Relaxed crystal structures

Mg2CdN2 (I4/mmm), relaxed in r2SCAN:
{"group": "I4/mmm", "cell": {"a": 3.92, "c": 11.24}, "sites": [["Mg", "4d", 0, 0.5, 0.25], ["Cd", "2a", 0, 0, 0], ["N", "4e", 0, 0, 0.181]]}

Mg2ZnN2 (I4/mmm), relaxed in PBEsol:
{"group": "I4/mmm", "cell": {"a": 3.935, "c": 10.296}, "sites": [["Mg", "4d", 0, 0.5, 0.25], ["Zn", "2a", 0, 0, 0], ["N", "4e", 0, 0, 0.1756]]}

Mg9Zn3N8 (P4/mmm), relaxed in r2SCAN:
{"group": "P4/mmm", "cell": {"a": 5.53, "c": 10.518}, "sites": [["Mg", "8r", 0.2489, 0.2489, 0.2538], ["Mg", "1a", 0, 0, 0], ["Zn", "1c", 0.5, 0.5, 0], ["Zn", "2e", 0, 0.5, 0.5], ["N", "2g", 0, 0, 0.1819], ["N", "2h", 0.5, 0.5, 0.1735], ["N", "4i", 0, 0.5, 0.3278]]}

Mg19Zn8N18 (I4/mmm), relaxed in r2SCAN:
{"group": "I4/mmm", "cell": {"a": 11.749, "c": 10.419}, "sites": [["Mg", "2a", 0, 0, 0], ["Mg", "4d", 0, 0.5, 0.25], ["Mg", "16n", 0, 0.1662, 0.2547], ["Mg", "16k", 0.1667, 0.6667, 0.25], ["Zn", "8i", 0.3327, 0, 0], ["Zn", "8h", 0.3315, 0.3315, 0], ["N", "4e", 0, 0, 0.1837], ["N", "16n", 0, 0.3328, 0.1745], ["N", "16m", 0.3322, 0.3322, 0.1736]]}

Mg19Zn8N18 (P31m), relaxed in r2SCAN:
{"group": "P31m", "cell": {"a": 5.842, "c": 18.557}, "sites": [["Mg", "1a", 0, 0, 0.16], ["Mg", "3c", 0.3441, 0, 0.0555], ["Mg", "3c", 0.3361, 0, 0.2821], ["Mg", "1a", 0, 0, 0.3882], ["Mg", "2b", "1/3", "2/3", 0.3887], ["Mg", "1a", 0, 0, 0.6157], ["Mg", "2b", "1/3", "2/3", 0.6158], ["Mg", "3c", 0.6672, 0, 0.7222], ["Mg", "3c", 0.6693, 0, 0.9494], ["Zn", "2b", "1/3", "2/3", 0.1672], ["Zn", "3c", 0.6668, 0, 0.4993], ["Zn", "3c", 0.3347, 0, 0.833], ["N", "1a", 0, 0, 0.0096], ["N", "2b", "1/3", "2/3", 0.0026], ["N", "3c", 0.3371, 0, 0.1691], ["N", "3c", 0.6671, 0, 0.3375], ["N", "1a", 0, 0, 0.5026], ["N", "2b", "1/3", "2/3", 0.5027], ["N", "3c", 0.3334, 0, 0.6711], ["N", "3c", 0.668, 0, 0.8363]]}

Mg19Zn8N18 (R3m), relaxed in r2SCAN:
{"group": "R3m", "cell": {"a": 3.38, "c": 166.414}, "sites": [["Mg", "3a", 0, 0, 0.3138], ["Mg", "3a", 0, 0, 0.3387], ["Mg", "3a", 0, 0, 0.3639], ["Mg", "3a", 0, 0, 0.4128], ["Mg", "3a", 0, 0, 0.438], ["Mg", "3a", 0, 0, 0.4868], ["Mg", "3a", 0, 0, 0.512], ["Mg", "3a", 0, 0, 0.5609], ["Mg", "3a", 0, 0, 0.5861], ["Mg", "3a", 0, 0, 0.6349], ["Mg", "3a", 0, 0, 0.6602], ["Mg", "3a", 0, 0, 0.7091], ["Mg", "3a", 0, 0, 0.7343], ["Mg", "3a", 0, 0, 0.7831], ["Mg", "3a", 0, 0, 0.8083], ["Mg", "3a", 0, 0, 0.8572], ["Mg", "3a", 0, 0, 0.8824], ["Mg", "3a", 0, 0, 0.9313], ["Mg", "3a", 0, 0, 0.9565], ["Zn", "3a", 0, 0, 0.0179], ["Zn", "3a", 0, 0, 0.055], ["Zn", "3a", 0, 0, 0.092], ["Zn", "3a", 0, 0, 0.129], ["Zn", "3a", 0, 0, 0.1661], ["Zn", "3a", 0, 0, 0.2031], ["Zn", "3a", 0, 0, 0.2401], ["Zn", "3a", 0, 0, 0.2772], ["N", "3a", 0, 0, -0.0005], ["N", "3a", 0, 0, 0.0365], ["N", "3a", 0, 0, 0.0735], ["N", "3a", 0, 0, 0.1106], ["N", "3a", 0, 0, 0.1476], ["N", "3a", 0, 0, 0.1846], ["N", "3a", 0, 0, 0.2217], ["N", "3a", 0, 0, 0.2587], ["N", "3a", 0, 0, 0.2958], ["N", "3a", 0, 0, 0.3513], ["N", "3a", 0, 0, 0.4254], ["N", "3a", 0, 0, 0.4994], ["N", "3a", 0, 0, 0.5735], ["N", "3a", 0, 0, 0.6474], ["N", "3a", 0, 0, 0.7217], ["N", "3a", 0, 0, 0.7957], ["N", "3a", 0, 0, 0.8698], ["N", "3a", 0, 0, 0.9439]]}
